Relaxed point defects in AsAlO4 (C2221)

Each is one defect in a periodic cell, named by the atoms that it adds and removes. Nearby atoms may have rearranged, and its site needn't be the most stable one. Unless it was free, the lattice is the bulk crystal's, which may come from another functional.

One interstitial He atom (Al8As8HeO32), relaxed in r2SCAN with the lattice free:
49
Lattice="0 7.1922 7.1738 -7.197 0.0033 -7.1771 -7.197 -0.0033 7.1771" pbc="T T T"
Al -7.259 1.357 -5.358
O -8.669 0.429 -4.908
O -6.819 2.289 -3.948
As -9.512 0.03 -3.517
O -9.534 3.265 -1.213
O -3.902 1.297 -0.405
O -7.557 4.897 -0.383
O -11.294 1.337 -0.272
As -12.264 0 0
As -4.88 0 0
As -8.526 3.61 0.071
O -7.539 2.302 0.402
O -13.18 0.241 1.38
O -5.798 0.353 1.355
O -9.369 3.984 1.468
Al -3.685 4.926 1.687
Al -7.171 1.336 1.811
Al -10.768 4.967 1.844
O -8.513 0.287 2.211
O -12.121 3.927 2.228
O -4.977 3.869 2.208
O -3.325 5.908 3.085
O -6.853 2.268 3.259
O -10.463 5.894 3.295
As -13.04 3.596 3.587
As -5.887 3.596 3.587
He -1.944 3.596 3.587
O -10.463 1.299 3.879
O -6.853 4.925 3.915
O -3.325 1.285 4.089
O -12.121 3.265 4.946
O -4.977 3.323 4.966
O -8.513 6.906 4.962
Al -10.768 2.226 5.33
Al -7.171 5.856 5.363
Al -3.685 2.266 5.487
O -9.369 3.208 5.706
O -5.798 6.839 5.819
O -13.18 6.952 5.794
O -7.539 4.89 6.771
As -8.526 3.582 7.103
O -11.294 5.855 7.446
O -7.557 2.296 7.557
O -3.902 5.896 7.578
O -9.534 3.927 8.387
As -9.512 7.162 10.691
O -6.819 4.903 11.122
O -8.669 6.763 12.082
Al -7.259 5.836 12.532
